Relaxed structures from a DFT study of an O vacancy holding one H in amorphous InGaZnO4 (cooled at 3 K/ps)

They can include metastable forms and reference structures, such as a clean host or a free molecule. Learned potentials proposed many of the starting structures, and made any amorphous part.

A periodic cell (Ga24HIn24O95Zn24, charge +1), relaxed in r2SCAN:
168
Lattice="12.899 0 0 0 12.899 0 0 0 12.899" pbc="T T T"
O 11.18 3.388 0.056
O 5.137 3.795 0.213
O 7.788 4.537 0.243
O 5.416 6.607 0.197
O 1.721 2.893 0.32
O 2.234 7.778 0.532
O 8.029 8.111 0.549
O 10.982 8.539 0.546
O 8.669 10.952 0.746
O 0.114 5.265 0.908
Ga 9.598 7.316 0.905
Ga 6.19 5.105 1.008
Zn 2.058 0.918 1.065
O 6.917 1.728 1.129
Ga 5.209 1.106 1.181
Zn 3.494 3.511 1.188
In 4.376 8.367 1.157
Zn 1.454 9.62 1.206
O 3.292 10.264 1.177
In 8.4 0.171 1.304
In 9.642 4.27 1.37
Zn 10.37 10.155 1.406
In 12.801 3.27 1.475
O 5.272 12.158 1.516
Ga 11.561 0.163 1.704
In 1.729 6.197 1.81
Zn 7.561 9.551 1.888
O 3.686 1.729 1.995
O 10.109 1.203 2.145
O 0.152 1.257 2.108
O 9.464 6.228 2.433
Ga 3.731 11.533 2.399
O 2.879 4.669 2.52
O 11.267 11.444 2.523
O 5.817 9.053 2.601
H 8.435 3.588 2.733
O 2.187 12.494 2.703
O 6.056 5.417 2.795
O 11.246 3.906 2.855
O 3.365 7.366 2.853
O 9.279 9.382 2.977
O 1.134 9.571 3.079
O 8.01 12.142 3.154
O 0.713 6.749 3.551
Ga 1.096 0.734 3.703
O 5.672 1.476 3.7
Zn 10.29 2.293 3.739
Zn 7.185 2.633 3.75
Zn 11.946 5.537 3.684
In 7.835 5.795 3.754
In 4.122 5.651 3.897
Zn 6.282 12.532 3.947
Ga 2 8.176 3.981
In 9.692 11.251 4.02
Ga 3.906 1.997 4.146
O 1.976 2.252 4.104
O 4.596 11.329 4.056
Zn 10.092 8.134 4.156
Ga 5.079 9.445 4.23
In 0.167 10.477 4.643
O 12.739 12.605 4.575
O 8.691 1.991 4.846
O 4.171 3.688 4.904
O 3.466 8.917 4.923
O 11.272 6.861 5.006
O 7.351 4.209 5.058
O 8.479 7.184 5.104
O 11.06 9.882 5.07
O 11.458 2.087 5.297
O 0.035 4.553 5.303
Zn 1.944 3.781 5.383
O 6.378 9.32 5.497
Zn 3.371 11.932 5.547
O 2.42 5.78 5.646
O 5.272 6.297 5.555
O 3.618 0.9 5.743
O 0.971 8.561 5.708
O 6.999 12.432 5.779
O 9.976 12.486 5.766
Ga 11.654 0.384 5.922
In 0.378 6.574 5.933
Ga 8.427 0.612 6.048
Zn 5.689 4.278 5.962
Zn 6.724 7.526 6.088
O 1.593 11.181 6.104
Ga 11.732 3.597 6.251
Zn 9.837 6.496 6.353
Zn 8.478 3.461 6.463
O 10.147 4.571 6.497
In 2.644 9.353 6.834
Zn 11.03 9.404 6.906
In 6.326 10.853 6.879
O 4.202 10.879 6.976
O 1.875 2.935 7.214
In 3.779 5.989 7.186
Ga 3.074 1.547 7.4
O 12.5 0.466 7.519
O 7.947 1.696 7.498
O 5.349 4.656 7.808
O 7.397 6.998 7.8
O 10.3 7.843 7.807
O 3.587 7.866 7.93
O 0.037 6.214 8.004
O 11.911 10.588 8.05
O 11.965 3.403 8.099
In 0.844 11.805 8.061
O 7.799 10.17 8.19
O 4.593 2.075 8.327
Zn 6.224 1.066 8.475
O 8.422 4.179 8.456
Zn 10.412 4.609 8.535
O 2.684 0.126 8.638
In 0.987 4.361 8.59
O 5.809 12.096 8.683
O 2.226 10.344 8.773
Ga 3.99 11.349 8.826
Zn 11.794 1.581 8.901
O 2.98 4.982 8.9
In 8.541 8.286 8.9
In 6.76 5.513 9.123
Ga 4.313 3.664 9.24
Zn 11.76 7.219 9.216
Ga 8.523 2.527 9.294
O 5.088 9.779 9.406
O 9.949 1.389 9.598
Ga 4.209 8.194 9.624
Ga 6.747 10.593 9.703
Ga 11.33 10.699 9.789
O 10.749 5.628 10.122
O 7.16 1.594 10.156
O 5.323 6.907 10.29
O 11.387 8.89 10.337
O 0.109 11.579 10.273
O 5.723 4.126 10.45
O 3.076 2.77 10.52
O 9.837 11.406 10.52
Zn 8.494 0.035 10.621
O 0.497 4.258 10.638
O 8.008 6.495 10.57
O 7.816 9.176 10.625
O 12.466 1.567 10.702
O 2.732 8.387 10.736
In 3.259 0.754 10.848
O 3.643 11.547 10.787
In 1.882 10.339 10.893
O 8.962 3.47 11.037
Ga 9.161 5.28 11.232
O 7.025 11.638 11.21
O 0.133 7.074 11.47
Ga 0.06 0.043 11.573
Ga 1.957 3.752 11.589
Zn 4.688 5.383 11.596
In 10.572 1.829 11.681
Ga 1.976 7.069 11.741
In 6.703 7.808 11.815
Zn 8.679 10.486 11.813
In 12.05 5.217 11.896
In 6.995 2.692 12.04
O 2.766 5.415 11.957
Ga 12.14 8.622 12.008
O 1.769 0.083 12.234
O 4.856 0.738 12.232
O 8.784 0.999 12.317
O 0.525 9.882 12.436
In 5.205 11.432 12.35
O 5.448 9.372 12.518
O 10.141 5.88 12.724
O 11.584 0.057 12.782

A periodic cell (Ga24HIn24O95Zn24, charge +1), relaxed in HSE06:
168
Lattice="12.899 0 0 0 12.899 0 0 0 12.899" pbc="T T T"
O 11.217 3.421 0.028
O 5.207 3.797 0.202
O 5.472 6.602 0.216
O 1.742 2.908 0.292
O 7.851 4.486 0.393
O 2.276 7.76 0.537
O 8.066 8.163 0.491
O 10.998 8.599 0.502
O 8.66 10.982 0.73
O 0.153 5.265 0.892
Ga 9.632 7.373 0.854
Ga 6.224 5.1 1.045
Zn 2.068 0.922 1.054
O 6.906 1.678 1.133
Zn 3.531 3.506 1.145
Ga 5.202 1.066 1.186
In 4.398 8.362 1.171
Zn 1.48 9.607 1.21
O 3.309 10.248 1.199
In 8.406 0.171 1.321
In 12.836 3.274 1.44
In 9.75 4.375 1.359
Zn 10.358 10.193 1.392
O 5.276 12.129 1.531
Ga 11.543 0.2 1.69
In 1.756 6.196 1.81
Zn 7.571 9.543 1.888
O 3.688 1.739 1.97
O 10.095 1.246 2.123
O 0.152 1.264 2.083
O 9.583 6.36 2.418
Ga 3.737 11.518 2.413
O 2.953 4.698 2.463
O 11.241 11.49 2.504
O 5.821 9.056 2.606
O 2.213 12.511 2.71
O 11.292 3.916 2.816
O 6.101 5.408 2.828
H 8.643 3.879 2.949
O 3.386 7.368 2.868
O 9.284 9.396 2.967
O 1.141 9.566 3.089
O 8.043 12.135 3.168
O 0.74 6.741 3.538
Ga 1.082 0.732 3.68
O 5.582 1.375 3.709
Zn 10.254 2.316 3.727
Zn 11.981 5.544 3.674
In 7.946 5.554 3.73
In 4.16 5.642 3.873
Zn 6.293 12.453 3.939
Zn 10.009 7.981 4.007
Ga 2.009 8.17 3.987
In 9.718 11.23 4.025
Ga 3.841 1.977 4.132
O 1.937 2.266 4.07
Zn 7.012 2.503 4.06
O 4.592 11.293 4.068
Ga 5.079 9.413 4.24
In 0.178 10.466 4.649
O 12.754 12.604 4.575
O 8.673 1.955 4.858
O 4.15 3.668 4.869
O 3.465 8.907 4.938
O 11.273 6.867 4.989
O 8.448 7.034 5.036
O 11.092 9.915 5.054
O 7.264 4.121 5.162
O 11.422 2.087 5.287
O 0.01 4.555 5.301
Zn 1.926 3.776 5.39
O 6.371 9.289 5.513
Zn 3.365 11.925 5.548
O 5.205 6.286 5.57
O 3.533 0.899 5.735
O 2.383 5.761 5.675
O 0.982 8.543 5.71
O 7.001 12.418 5.787
O 9.983 12.477 5.771
Ga 11.655 0.386 5.905
In 0.368 6.571 5.929
Zn 5.588 4.28 6.012
Zn 6.725 7.454 6.023
Ga 8.438 0.58 6.082
O 1.582 11.164 6.111
Ga 11.707 3.596 6.236
Zn 9.844 6.509 6.329
Zn 8.459 3.446 6.534
O 10.123 4.567 6.494
In 2.638 9.355 6.834
Zn 11.014 9.434 6.876
In 6.303 10.844 6.868
O 4.194 10.879 6.98
O 1.848 2.929 7.217
In 3.728 6.013 7.2
Ga 3.057 1.553 7.407
O 12.483 0.455 7.512
O 7.957 1.674 7.528
O 5.309 4.715 7.836
O 7.384 6.992 7.783
O 10.263 7.875 7.785
O 3.556 7.877 7.949
O 0.004 6.207 7.984
O 11.953 3.395 8.079
O 11.899 10.592 8.051
In 0.827 11.801 8.05
O 7.774 10.202 8.178
O 4.597 2.118 8.272
Zn 6.206 1.082 8.521
O 8.422 4.176 8.496
Zn 10.417 4.599 8.521
O 2.685 0.132 8.644
In 0.964 4.364 8.572
O 5.788 12.109 8.682
In 8.489 8.319 8.841
O 2.209 10.358 8.761
Ga 3.975 11.363 8.823
Zn 11.779 1.577 8.895
O 2.94 4.97 8.89
In 6.743 5.535 9.131
Ga 4.301 3.68 9.235
Zn 11.736 7.245 9.177
Ga 8.506 2.534 9.341
O 5.074 9.795 9.397
O 9.94 1.417 9.633
Ga 4.207 8.211 9.628
Ga 6.725 10.614 9.692
Ga 11.325 10.699 9.786
O 10.775 5.632 10.1
O 7.149 1.615 10.206
O 5.328 6.942 10.302
O 11.431 8.895 10.323
O 0.098 11.578 10.273
O 5.707 4.157 10.425
O 3.092 2.749 10.514
O 9.831 11.393 10.521
O 0.508 4.26 10.624
O 7.996 6.485 10.579
O 7.793 9.172 10.583
Zn 8.498 0.037 10.661
O 12.454 1.565 10.693
O 2.726 8.394 10.73
O 3.621 11.539 10.785
In 3.237 0.74 10.862
In 1.875 10.336 10.868
O 8.95 3.503 11.074
Ga 9.208 5.31 11.178
O 7.008 11.634 11.208
O 0.162 7.079 11.495
Ga 0.048 0.047 11.562
Ga 1.978 3.76 11.557
Zn 4.724 5.387 11.614
In 10.585 1.847 11.692
Ga 2.003 7.072 11.745
In 6.706 7.82 11.804
Zn 8.654 10.466 11.802
In 12.089 5.234 11.882
O 2.79 5.415 11.929
Ga 12.176 8.637 11.991
In 7.086 2.696 12.118
O 1.746 0.097 12.226
O 4.794 0.669 12.263
O 8.8 1.029 12.338
O 0.566 9.878 12.429
In 5.187 11.413 12.354
O 5.442 9.365 12.521
O 10.164 5.916 12.685
O 11.577 0.085 12.773

A periodic cell (Ga24HIn24O95Zn24, charge -1), relaxed in r2SCAN:
168
Lattice="12.899 0 0 0 12.899 0 0 0 12.899" pbc="T T T"
O 7.675 4.372 0.048
O 10.702 8.88 0.089
O 11.086 3.404 0.199
O 5.401 6.598 0.191
O 5.01 3.807 0.254
O 1.662 2.89 0.368
O 2.246 7.778 0.551
O 8.014 7.942 0.701
O 8.594 10.965 0.754
O 6.837 1.555 0.916
O 0.085 5.274 0.894
Ga 9.753 7.439 0.868
Ga 6.175 5.073 0.984
Zn 2.049 0.931 1.073
Zn 3.4 3.511 1.241
In 4.377 8.37 1.155
Zn 1.432 9.593 1.202
O 3.268 10.222 1.194
In 8.471 0.219 1.299
Zn 10.311 10.209 1.451
O 5.141 12.176 1.475
In 12.723 3.317 1.553
In 9.509 4.269 1.584
Ga 11.648 0.126 1.74
Ga 5.305 1.103 1.71
In 1.706 6.186 1.812
Zn 7.552 9.513 1.889
O 3.646 1.758 2.102
O 0.195 1.282 2.153
O 10.21 1.112 2.278
O 10.56 7.103 2.441
Ga 3.686 11.474 2.419
H 8.293 2.805 2.517
O 11.346 11.397 2.549
O 2.776 4.634 2.595
O 5.795 9.067 2.6
O 2.18 12.484 2.732
O 6.011 5.339 2.77
O 3.38 7.34 2.85
O 11.222 3.961 2.969
O 9.17 9.566 3.048
O 1.181 9.593 3.083
O 8.051 12.323 3.196
Zn 11.764 5.899 3.407
O 5.688 1.385 3.625
In 8 5.629 3.575
O 0.721 6.784 3.551
Ga 1.088 0.717 3.741
Zn 10.322 2.28 3.822
Zn 7.31 2.527 3.825
In 4.132 5.613 3.89
Ga 2.025 8.173 3.974
In 9.723 11.344 4.045
Zn 6.339 12.421 4.046
Zn 10.096 8.164 4.055
O 4.625 11.317 4.06
Ga 3.886 1.985 4.213
Ga 5.108 9.408 4.25
O 1.98 2.178 4.269
In 0.17 10.471 4.637
O 12.723 12.608 4.618
O 4.223 3.652 4.914
O 3.487 8.914 4.922
O 8.764 1.981 5.044
O 7.355 4.142 5.035
O 8.472 7.089 4.997
O 11.077 9.9 5.03
O 11.303 6.912 5.114
O 11.473 2.114 5.395
Zn 1.913 3.775 5.452
O 0.082 4.507 5.473
O 6.403 9.274 5.515
O 2.461 5.774 5.582
O 5.262 6.278 5.575
Zn 3.422 11.923 5.57
O 0.997 8.567 5.694
O 3.77 0.881 5.807
O 7.068 12.358 5.839
In 0.372 6.547 5.865
O 10.018 12.468 5.859
Ga 11.679 0.408 5.992
Zn 5.731 4.304 5.967
Zn 6.796 7.43 6.014
O 1.641 11.197 6.078
Ga 8.467 0.572 6.187
Zn 9.824 6.488 6.311
Ga 11.679 3.654 6.351
Zn 8.465 3.478 6.515
O 10.109 4.596 6.658
In 2.644 9.337 6.827
Zn 11.038 9.39 6.853
In 6.356 10.777 6.927
O 4.236 10.844 6.992
In 3.75 5.987 7.171
O 1.975 2.955 7.302
Ga 3.126 1.537 7.429
O 12.579 0.529 7.558
O 7.919 1.61 7.616
O 5.287 4.619 7.818
O 7.381 6.969 7.818
O 10.284 7.879 7.764
O 3.616 7.87 7.921
O 11.922 10.687 7.913
O 0.2 6.293 7.974
In 0.889 11.818 8.03
O 11.927 3.438 8.21
O 7.827 10.116 8.235
O 4.579 2.017 8.488
O 8.293 4.123 8.472
O 2.702 0.097 8.624
Zn 6.244 1.035 8.586
In 0.944 4.402 8.627
O 5.833 12.056 8.716
Zn 10.305 4.621 8.799
O 2.25 10.326 8.761
Ga 4.033 11.299 8.847
Zn 11.798 1.6 8.944
O 2.938 5.052 8.929
In 8.573 8.215 8.92
In 6.709 5.479 9.135
Zn 11.827 7.239 9.096
Ga 4.194 3.677 9.242
Ga 8.571 2.499 9.35
O 5.127 9.735 9.434
O 9.949 1.27 9.598
Ga 4.199 8.169 9.628
Ga 6.797 10.541 9.748
Ga 11.391 10.742 9.673
O 10.819 5.902 10.1
O 11.651 8.961 10.135
O 7.199 1.632 10.246
O 0.158 11.62 10.225
O 5.305 6.892 10.307
O 2.938 2.801 10.516
O 5.58 4.092 10.485
O 9.895 11.325 10.483
Zn 8.612 0.003 10.661
In 3.218 0.764 10.749
O 12.5 1.581 10.743
O 0.413 4.317 10.687
O 7.919 6.368 10.662
O 2.717 8.359 10.739
O 7.886 9.111 10.67
O 9.468 3.576 10.78
O 3.657 11.523 10.786
In 1.902 10.332 10.877
O 7.098 11.628 11.204
Ga 0.095 0.035 11.583
Ga 1.846 3.759 11.639
Ga 8.821 5.094 11.575
Zn 4.605 5.441 11.591
O 0.093 7.115 11.625
In 10.63 1.9 11.711
Ga 1.924 7.071 11.772
Zn 8.811 10.439 11.838
In 11.889 5.28 11.883
In 6.731 7.804 11.874
Ga 12.152 8.737 11.883
O 4.856 0.819 12.023
In 6.278 2.461 11.954
O 2.704 5.413 11.995
O 1.811 0.099 12.229
O 8.984 0.889 12.338
In 5.262 11.533 12.32
O 0.558 9.934 12.426
O 5.502 9.422 12.552
O 11.681 0.014 12.831
O 10.014 5.841 12.83

A periodic cell (Ga24HIn24O95Zn24, charge -1), relaxed in HSE06:
168
Lattice="12.899 0 0 0 12.899 0 0 0 12.899" pbc="T T T"
O 7.728 4.408 0.109
O 10.753 8.872 0.124
O 11.093 3.417 0.187
O 5.427 6.6 0.201
O 5.048 3.809 0.253
O 1.677 2.903 0.361
O 2.277 7.752 0.56
O 8.044 7.974 0.668
O 8.604 10.974 0.745
O 6.824 1.521 0.875
O 0.117 5.263 0.889
Ga 9.771 7.445 0.864
Ga 6.204 5.077 0.996
Zn 2.057 0.951 1.067
Zn 3.419 3.514 1.228
In 4.397 8.365 1.174
Zn 1.453 9.577 1.21
In 8.479 0.227 1.294
O 3.281 10.19 1.252
Zn 10.316 10.229 1.444
O 5.111 12.188 1.44
In 12.719 3.319 1.531
In 9.526 4.32 1.596
Ga 11.644 0.14 1.738
Ga 5.325 1.098 1.737
In 1.714 6.186 1.826
Zn 7.571 9.511 1.889
O 0.192 1.297 2.145
O 3.668 1.77 2.099
O 10.206 1.122 2.269
O 10.539 7.079 2.447
Ga 3.691 11.484 2.421
H 8.275 2.789 2.512
O 2.827 4.665 2.568
O 5.811 9.062 2.61
O 11.334 11.423 2.556
O 2.195 12.505 2.727
O 6.028 5.353 2.778
O 11.233 3.962 2.949
O 3.386 7.35 2.873
O 1.145 9.582 3.09
O 9.184 9.576 3.053
O 8.061 12.319 3.183
Zn 11.772 5.905 3.419
O 5.689 1.379 3.632
In 8.003 5.601 3.601
O 0.731 6.779 3.551
Ga 1.091 0.732 3.725
Zn 10.312 2.289 3.817
Zn 7.311 2.531 3.842
In 4.146 5.619 3.888
Ga 2.021 8.182 3.978
Zn 10.087 8.155 4.048
In 9.732 11.35 4.037
O 4.639 11.325 4.051
Zn 6.36 12.425 4.056
Ga 3.877 1.995 4.206
O 1.976 2.197 4.244
Ga 5.106 9.415 4.246
In 0.173 10.476 4.642
O 12.749 12.618 4.621
O 4.23 3.655 4.902
O 3.476 8.954 4.912
O 8.467 7.073 5.002
O 11.092 9.921 5.036
O 8.763 1.981 5.058
O 7.347 4.138 5.062
O 11.313 6.928 5.124
O 11.464 2.123 5.398
Zn 1.891 3.773 5.456
O 0.064 4.518 5.476
O 6.38 9.276 5.529
O 2.455 5.763 5.597
O 5.245 6.283 5.576
Zn 3.417 11.914 5.564
O 1.012 8.552 5.699
O 3.724 0.881 5.788
O 7.081 12.351 5.847
O 10.023 12.478 5.84
In 0.378 6.545 5.874
Ga 11.685 0.417 5.977
Zn 5.713 4.312 5.976
Zn 6.789 7.428 6.016
O 1.63 11.185 6.084
Ga 8.473 0.571 6.195
Zn 9.837 6.491 6.312
Ga 11.672 3.658 6.358
Zn 8.469 3.473 6.529
O 10.108 4.6 6.674
In 2.648 9.335 6.823
Zn 11.04 9.403 6.854
In 6.336 10.787 6.921
O 4.226 10.847 6.993
In 3.741 5.99 7.172
O 1.941 2.939 7.299
Ga 3.11 1.54 7.419
O 12.557 0.504 7.559
O 7.917 1.599 7.624
O 5.287 4.652 7.83
O 7.363 6.977 7.834
O 10.266 7.901 7.774
O 3.602 7.866 7.921
O 11.929 10.673 7.936
O 0.185 6.282 7.971
In 0.878 11.811 8.025
O 11.925 3.429 8.21
O 7.797 10.135 8.226
O 4.578 2.043 8.433
O 8.287 4.117 8.485
O 2.695 0.1 8.622
Zn 6.229 1.037 8.589
In 0.932 4.401 8.625
O 2.239 10.33 8.747
O 5.809 12.056 8.714
Zn 10.303 4.603 8.82
Ga 4.017 11.298 8.847
Zn 11.785 1.591 8.943
O 2.924 5.028 8.9
In 8.543 8.252 8.882
In 6.713 5.481 9.148
Zn 11.814 7.233 9.104
Ga 4.193 3.677 9.23
Ga 8.552 2.497 9.363
O 5.106 9.737 9.431
O 9.932 1.279 9.601
Ga 4.194 8.164 9.625
Ga 6.771 10.543 9.74
Ga 11.402 10.726 9.691
O 10.836 5.884 10.113
O 11.686 8.955 10.155
O 0.16 11.614 10.235
O 7.185 1.632 10.252
O 5.304 6.9 10.312
O 2.948 2.785 10.508
O 5.571 4.084 10.479
O 9.889 11.295 10.469
O 7.863 9.101 10.643
In 3.182 0.747 10.737
O 12.465 1.565 10.749
O 0.424 4.306 10.685
O 7.897 6.343 10.69
O 2.706 8.347 10.725
Zn 8.633 12.892 10.661
O 9.455 3.577 10.789
O 3.627 11.507 10.787
In 1.891 10.308 10.851
O 7.086 11.619 11.194
Ga 0.084 0.03 11.588
Ga 1.864 3.758 11.625
Ga 8.83 5.096 11.597
Zn 4.629 5.444 11.6
O 0.112 7.104 11.648
In 10.617 1.919 11.71
Ga 1.94 7.063 11.78
Zn 8.781 10.435 11.827
In 6.217 2.426 11.934
In 11.91 5.279 11.883
In 6.731 7.808 11.873
Ga 12.177 8.724 11.899
O 4.838 0.792 11.959
O 2.723 5.407 11.964
O 1.798 0.127 12.222
O 9.016 0.864 12.338
In 5.251 11.529 12.3
O 0.594 9.912 12.421
O 5.495 9.423 12.555
O 10.043 5.854 12.826
O 11.69 12.886 12.842

A periodic cell (Ga24HIn24O95Zn24, charge +1), relaxed in r2SCAN:
168
Lattice="12.899 0 0 0 12.899 0 0 0 12.899" pbc="T T T"
O 5.419 6.489 0.112
O 1.698 2.876 0.246
O 11.168 3.387 0.168
O 10.94 8.691 0.287
O 5.112 3.464 0.482
O 2.291 7.814 0.522
O 8.077 7.899 0.663
O 8.682 10.862 0.715
O 0.119 5.284 0.804
Ga 6.127 4.967 0.923
Ga 9.795 7.352 0.864
Zn 2.018 0.86 1.065
H 7.477 2.448 1.089
In 4.407 8.334 1.147
O 3.4 10.328 1.081
Zn 3.332 3.49 1.226
Zn 1.539 9.661 1.178
In 8.543 0.044 1.337
Ga 5.23 1.271 1.346
Zn 10.417 10.154 1.406
In 12.856 3.301 1.463
O 5.282 12.274 1.453
In 9.836 4.4 1.64
Ga 11.639 0.137 1.695
O 7.095 1.762 1.665
In 1.675 6.246 1.778
Zn 7.628 9.416 1.919
O 3.562 1.697 2.008
O 0.221 1.232 2.074
O 10.186 1.139 2.187
O 10.327 6.572 2.444
Ga 3.772 11.554 2.378
O 2.766 4.685 2.52
O 11.345 11.414 2.506
O 5.837 9.034 2.576
O 6.05 5.302 2.709
O 3.401 7.349 2.827
O 2.201 12.435 2.78
O 11.442 3.864 2.977
O 9.319 9.387 2.979
O 1.278 9.607 3.054
O 8.06 12.055 3.166
O 0.714 6.819 3.532
O 5.493 1.287 3.602
In 7.969 5.335 3.589
Zn 11.893 5.733 3.592
Ga 1.09 0.721 3.713
Zn 10.38 2.255 3.761
In 4.133 5.605 3.842
Zn 7.024 2.354 3.907
Zn 6.325 12.405 3.929
Zn 10.058 7.934 3.976
Ga 2.059 8.174 3.982
In 9.782 11.201 4.042
O 4.64 11.269 4.019
O 1.909 2.256 4.146
Ga 3.803 1.96 4.157
Ga 5.133 9.382 4.226
In 0.241 10.507 4.59
O 12.725 12.635 4.598
O 8.692 1.873 4.691
O 4.164 3.647 4.848
O 8.44 6.891 4.874
O 3.532 8.873 4.941
O 11.179 9.91 5.011
O 7.236 3.972 5.057
O 11.282 6.907 5.116
O 11.359 2.1 5.432
Zn 1.875 3.8 5.405
O 0.02 4.565 5.423
O 5.259 6.263 5.522
O 6.455 9.272 5.481
Zn 3.429 11.928 5.502
O 2.433 5.792 5.566
O 1.023 8.595 5.679
O 3.594 0.894 5.76
O 10.012 12.447 5.797
O 6.993 12.462 5.777
In 0.377 6.604 5.903
Zn 6.812 7.402 5.918
Ga 11.67 0.391 5.988
Ga 8.485 0.589 6.004
Zn 5.614 4.264 5.974
O 1.645 11.22 6.089
Ga 11.644 3.661 6.32
Zn 9.773 6.502 6.338
Zn 8.432 3.48 6.507
O 10.054 4.587 6.572
In 2.664 9.401 6.816
Zn 11.146 9.399 6.818
In 6.366 10.832 6.848
O 4.255 10.902 6.956
In 3.737 6.062 7.134
O 1.91 2.971 7.255
Ga 3.079 1.563 7.409
O 8.014 1.687 7.444
O 12.557 0.536 7.562
O 7.549 6.986 7.703
O 10.333 7.913 7.723
O 5.31 4.736 7.803
O 3.603 7.926 7.911
O 0.187 6.326 7.976
O 11.953 10.677 7.95
In 0.893 11.85 8.048
O 11.883 3.45 8.174
O 7.824 10.21 8.188
O 4.63 2.133 8.271
Zn 6.268 1.098 8.352
O 8.306 4.142 8.472
In 0.922 4.42 8.564
O 2.755 0.159 8.677
O 5.864 12.14 8.66
Zn 10.3 4.636 8.764
In 8.618 8.348 8.816
O 2.308 10.418 8.791
Ga 4.053 11.425 8.805
Zn 11.756 1.613 8.945
O 2.93 5.06 8.873
Ga 4.214 3.722 9.135
In 6.777 5.57 9.055
Zn 11.823 7.271 9.121
Ga 8.604 2.488 9.282
O 5.11 9.852 9.417
O 9.902 1.212 9.613
Ga 4.213 8.28 9.593
Ga 6.786 10.615 9.698
Ga 11.375 10.762 9.693
O 7.15 1.653 10.086
O 10.842 5.883 10.072
O 5.372 7.003 10.189
O 11.551 8.976 10.197
O 0.149 11.639 10.231
O 5.535 4.208 10.433
O 3.082 2.793 10.51
O 9.871 11.368 10.492
O 0.47 4.297 10.616
O 7.876 9.116 10.595
Zn 8.536 0.029 10.675
O 7.92 6.304 10.679
O 12.419 1.616 10.751
O 9.471 3.516 10.758
O 2.773 8.44 10.752
In 3.291 0.794 10.892
In 1.956 10.431 10.9
O 3.761 11.63 10.857
O 7.058 11.618 11.224
Zn 4.582 5.647 11.391
O 0.147 7.111 11.515
Ga 0.047 0.073 11.551
Ga 1.922 3.794 11.55
Ga 8.798 5.001 11.568
In 6.275 2.655 11.689
Ga 1.962 7.119 11.731
In 10.532 1.858 11.761
In 11.93 5.252 11.803
In 6.809 7.755 11.84
Zn 8.774 10.429 11.776
O 2.755 5.452 11.928
Ga 12.222 8.721 11.883
O 1.777 0.072 12.211
O 5.029 0.985 12.259
O 8.715 0.991 12.398
O 0.607 9.949 12.417
In 5.277 11.369 12.407
O 5.544 9.298 12.537
O 11.582 0.022 12.775
O 7.552 4.186 12.799
O 10.005 5.765 12.777
